Relaxed structures: P63/mmc BN(0001) on P63/mmc WS2(0001)

12 cells of BN(0001) on 7 of WS2(0001), with [01-10] along [5-4-10]; the film is strained by −3.3% and −3.3% in the plane and −1.8% along its normal. The learned potential PET-MAD placed the film on the substrate, for up to three pairs of terminations. DFT then relaxed up to 6 Å on each side of the interface, with the rest of the substrate held and the rest of the film rigid, and the same atoms of each slab alone.

The interface (72 B, 72 N, 56 S and 28 W atoms), relaxed in r2SCAN+rVV10:
228
Lattice="-1.5837 8.2292 0 -6.3348 -5.4861 0 0 0 56" pbc="T T F"
S -6.334 -1.83 7.458
S -3.166 -1.83 7.458
S -4.75 0.913 7.458
S -1.583 0.913 7.458
S -6.334 3.656 7.458
S -3.166 3.656 7.458
S -1.583 6.4 7.458
W -6.335 -3.659 9.02
W -4.752 -0.916 9.02
W -1.584 -0.916 9.02
W -6.335 1.827 9.02
W -3.168 1.827 9.02
W -4.752 4.57 9.02
W -1.584 4.57 9.02
S -6.335 -1.829 10.582
S -3.167 -1.829 10.582
S -4.751 0.914 10.582
S -1.584 0.914 10.582
S -6.335 3.657 10.582
S -3.167 3.657 10.582
S -1.584 6.4 10.582
S -6.335 -3.657 13.635
S -4.751 -0.914 13.635
S -1.584 -0.914 13.635
S -6.335 1.829 13.635
S -3.167 1.829 13.635
S -4.751 4.572 13.635
S -1.584 4.572 13.635
W -6.335 -1.829 15.197
W -3.167 -1.829 15.197
W -4.751 0.914 15.197
W -1.584 0.914 15.197
W -6.335 3.657 15.197
W -3.167 3.657 15.197
W -1.584 6.401 15.197
S -6.335 -3.657 16.759
S -4.751 -0.914 16.759
S -1.584 -0.914 16.759
S -6.335 1.829 16.759
S -3.167 1.829 16.759
S -4.751 4.572 16.759
S -1.584 4.572 16.759
S -6.335 -1.829 19.845
S -3.167 -1.829 19.845
S -4.751 0.914 19.845
S -1.584 0.914 19.845
S -6.335 3.657 19.845
S -3.167 3.657 19.845
S -1.584 6.401 19.845
W -6.335 -3.657 21.407
W -4.751 -0.914 21.407
W -1.584 -0.914 21.407
W -6.335 1.829 21.407
W -3.167 1.829 21.407
W -4.751 4.572 21.407
W -1.584 4.572 21.407
S -6.335 -1.829 22.968
S -3.167 -1.829 22.968
S -4.751 0.914 22.968
S -1.584 0.914 22.968
S -6.335 3.657 22.968
S -3.167 3.657 22.968
S -1.584 6.401 22.968
S -6.332 -3.67 26.01
S -4.748 -0.928 26.013
S -1.583 -0.928 26.01
S -6.332 1.815 26.01
S -3.166 1.814 26.009
S -4.749 4.56 26.01
S -1.58 4.558 26.009
W -6.332 -1.843 27.574
W -3.166 -1.843 27.575
W -4.748 0.899 27.573
W -1.581 0.9 27.572
W -6.332 3.643 27.572
W -3.165 3.643 27.57
W -1.582 6.386 27.571
S -6.332 -3.671 29.134
S -4.749 -0.927 29.144
S -1.581 -0.927 29.134
S -6.333 1.815 29.132
S -3.164 1.816 29.13
S -4.748 4.556 29.134
S -1.583 4.558 29.131
N -3.182 3.528 32.175
B -0.275 1.242 32.344
N -1.599 1.694 32.262
B -6.611 2.151 32.331
B -4.236 2.608 32.278
N -5.556 3.071 32.303
B -1.859 3.07 32.265
B -3.45 4.898 32.312
N -2.39 5.812 32.291
B -2.656 7.184 32.35
N -1.597 8.098 32.278
N -6.348 0.781 32.45
B -2.653 0.781 32.389
N -3.974 1.239 32.414
N -0.805 3.98 32.421
B -1.07 5.353 32.383
N -5.558 -3.335 32.523
N -2.388 -0.588 32.502
B -5.82 4.439 32.454
N -4.761 5.352 32.516
B -5.822 -1.959 32.59
B -3.444 -1.503 32.619
B -5.027 0.325 32.559
N -4.767 -1.043 32.744
N -0.282 1.242 35.62
B -1.603 1.697 35.601
N -6.615 2.154 35.612
N -4.242 2.611 35.574
B -5.561 3.072 35.628
N -1.864 3.07 35.557
B -3.186 3.527 35.563
N -3.451 4.898 35.609
B -2.393 5.812 35.62
N -2.659 7.183 35.626
B -1.602 8.098 35.609
B -5.564 -3.33 35.732
B -2.394 -0.589 35.721
B -6.351 0.783 35.697
N -2.66 0.783 35.662
B -3.979 1.241 35.683
B -0.81 3.981 35.681
N -5.825 4.442 35.721
B -4.767 5.357 35.736
N -1.072 5.354 35.656
N -5.83 -1.96 35.831
N -5.033 0.33 35.813
N -3.445 -1.503 35.853
B -4.77 -1.044 35.858
N -5.55 -3.332 38.96
B -5.814 -1.96 38.96
B -3.439 -1.503 38.96
N -4.758 -1.046 38.96
N -2.383 -0.588 38.96
B -5.022 0.326 38.96
N -6.342 0.783 38.96
B -2.647 0.783 38.96
N -3.966 1.24 38.96
B -0.271 1.24 38.96
N -1.591 1.697 38.96
B -6.606 2.155 38.96
B -4.23 2.612 38.96
N -5.55 3.069 38.96
B -1.855 3.069 38.96
N -3.175 3.526 38.96
N -0.799 3.983 38.96
B -5.814 4.44 38.96
B -3.438 4.898 38.96
N -4.758 5.355 38.96
B -1.063 5.355 38.96
N -2.383 5.812 38.96
B -2.647 7.184 38.96
N -1.591 8.098 38.96
B -5.55 -3.332 42.136
N -5.814 -1.96 42.136
N -3.439 -1.503 42.136
B -4.758 -1.046 42.136
B -2.383 -0.588 42.136
N -5.022 0.326 42.136
B -6.342 0.783 42.136
N -2.647 0.783 42.136
B -3.966 1.24 42.136
N -0.271 1.24 42.136
B -1.591 1.697 42.136
N -6.606 2.155 42.136
N -4.23 2.612 42.136
B -5.55 3.069 42.136
N -1.855 3.069 42.136
B -3.175 3.526 42.136
B -0.799 3.983 42.136
N -5.814 4.44 42.136
N -3.438 4.898 42.136
B -4.758 5.355 42.136
N -1.063 5.355 42.136
B -2.383 5.812 42.136
N -2.647 7.184 42.136
B -1.591 8.098 42.136
N -5.561 -3.349 45.389
B -5.825 -1.977 45.388
B -3.45 -1.52 45.388
N -4.769 -1.063 45.389
N -2.394 -0.605 45.389
B -5.034 0.309 45.388
N -6.353 0.766 45.389
B -2.658 0.766 45.388
N -3.978 1.223 45.389
B -0.282 1.223 45.388
N -1.602 1.68 45.389
B -6.617 2.137 45.388
B -4.242 2.595 45.388
N -5.561 3.052 45.389
B -1.866 3.052 45.388
N -3.186 3.509 45.389
N -0.81 3.966 45.389
B -5.825 4.423 45.388
B -3.45 4.881 45.388
N -4.77 5.338 45.389
B -1.074 5.338 45.388
N -2.394 5.795 45.389
B -2.658 7.167 45.388
N -1.602 8.081 45.389
B -5.544 -3.323 48.664
N -5.808 -1.952 48.659
N -3.432 -1.494 48.659
B -4.752 -1.037 48.664
B -2.377 -0.58 48.664
N -5.016 0.334 48.659
B -6.336 0.792 48.664
N -2.64 0.792 48.659
B -3.96 1.249 48.664
N -0.265 1.249 48.659
B -1.585 1.706 48.664
N -6.6 2.163 48.659
N -4.224 2.62 48.659
B -5.544 3.077 48.664
N -1.849 3.077 48.659
B -3.168 3.535 48.664
B -0.793 3.992 48.664
N -5.808 4.449 48.659
N -3.432 4.906 48.659
B -4.752 5.363 48.664
N -1.057 5.363 48.659
B -2.377 5.821 48.664
N -2.64 7.192 48.659
B -1.585 8.106 48.664

The strained slab of P63/mmc BN(0001) alone (72 B and 72 N atoms), relaxed in r2SCAN+rVV10:
144
Lattice="-1.5837 8.2292 0 -6.3348 -5.4861 0 0 0 30.24" pbc="T T F"
N -3.132 3.5 6.843
N -2.342 -0.614 6.918
B -2.607 0.759 6.938
B -3.399 4.873 6.929
B -3.401 -1.527 7.049
N -3.936 1.212 6.958
N -1.543 1.673 7.008
B -4.193 2.589 6.976
B -1.813 3.047 7.019
N -4.726 5.328 6.997
N -2.337 5.787 7.02
B -2.607 7.16 7.062
B -4.979 0.305 7.197
B -0.235 1.217 7.231
N -5.505 3.044 7.182
N -0.766 3.956 7.241
B -5.773 4.418 7.196
B -1.026 5.331 7.219
B -5.774 -1.984 7.318
N -4.711 -1.069 7.251
N -6.3 0.758 7.34
B -6.566 2.131 7.29
N -1.559 8.071 7.263
N -5.509 -3.357 7.365
N -2.651 0.778 10.297
N -4.238 2.607 10.341
B -3.18 3.522 10.306
N -3.444 4.895 10.284
N -3.445 -1.508 10.416
B -2.388 -0.594 10.358
B -3.972 1.235 10.377
B -1.595 1.693 10.385
N -1.857 3.065 10.351
B -4.763 5.349 10.406
B -2.387 5.807 10.387
N -2.65 7.18 10.395
B -4.762 -1.05 10.522
N -5.023 0.323 10.521
B -6.346 0.778 10.547
N -0.28 1.236 10.531
B -5.553 3.064 10.488
B -0.805 3.978 10.491
N -5.815 4.436 10.532
N -1.07 5.35 10.505
B -1.597 8.093 10.508
B -5.555 -3.337 10.571
N -5.82 -1.964 10.594
N -6.61 2.151 10.57
N -5.561 -3.334 13.717
B -5.824 -1.962 13.717
B -3.449 -1.505 13.717
N -4.769 -1.048 13.717
N -2.393 -0.591 13.717
B -5.033 0.324 13.717
N -6.352 0.781 13.717
B -2.657 0.781 13.717
N -3.977 1.238 13.717
B -0.281 1.238 13.717
N -1.601 1.695 13.717
B -6.616 2.152 13.717
B -4.241 2.61 13.717
N -5.561 3.067 13.717
B -1.865 3.067 13.717
N -3.185 3.524 13.717
N -0.809 3.981 13.717
B -5.824 4.438 13.717
B -3.449 4.896 13.717
N -4.769 5.353 13.717
B -1.073 5.353 13.717
N -2.393 5.81 13.717
B -2.657 7.181 13.717
N -1.601 8.096 13.717
B -5.561 -3.334 16.893
N -5.824 -1.962 16.893
N -3.449 -1.505 16.893
B -4.769 -1.048 16.893
B -2.393 -0.591 16.893
N -5.033 0.324 16.893
B -6.352 0.781 16.893
N -2.657 0.781 16.893
B -3.977 1.238 16.893
N -0.281 1.238 16.893
B -1.601 1.695 16.893
N -6.616 2.152 16.893
N -4.241 2.61 16.893
B -5.561 3.067 16.893
N -1.865 3.067 16.893
B -3.185 3.524 16.893
B -0.809 3.981 16.893
N -5.824 4.438 16.893
N -3.449 4.896 16.893
B -4.769 5.353 16.893
N -1.073 5.353 16.893
B -2.393 5.81 16.893
N -2.657 7.181 16.893
B -1.601 8.096 16.893
N -5.572 -3.351 20.146
B -5.836 -1.979 20.145
B -3.46 -1.522 20.145
N -4.78 -1.065 20.146
N -2.404 -0.608 20.146
B -5.044 0.307 20.145
N -6.364 0.764 20.146
B -2.669 0.764 20.145
N -3.988 1.221 20.146
B -0.293 1.221 20.145
N -1.613 1.678 20.146
B -6.628 2.135 20.145
B -4.252 2.593 20.145
N -5.572 3.05 20.146
B -1.877 3.05 20.145
N -3.196 3.507 20.146
N -0.821 3.964 20.146
B -5.836 4.421 20.145
B -3.46 4.879 20.145
N -4.78 5.336 20.146
B -1.085 5.336 20.145
N -2.404 5.793 20.146
B -2.668 7.164 20.145
N -1.613 8.079 20.146
B -5.554 -3.325 23.422
N -5.818 -1.954 23.416
N -3.443 -1.497 23.416
B -4.763 -1.039 23.422
B -2.387 -0.582 23.422
N -5.027 0.332 23.416
B -6.346 0.789 23.422
N -2.651 0.789 23.416
B -3.971 1.247 23.422
N -0.275 1.247 23.416
B -1.595 1.704 23.422
N -6.61 2.161 23.416
N -4.235 2.618 23.416
B -5.554 3.075 23.422
N -1.859 3.075 23.416
B -3.179 3.533 23.422
B -0.803 3.99 23.422
N -5.818 4.447 23.416
N -3.443 4.904 23.416
B -4.763 5.361 23.422
N -1.067 5.361 23.416
B -2.387 5.818 23.422
N -2.651 7.19 23.416
B -1.595 8.104 23.422
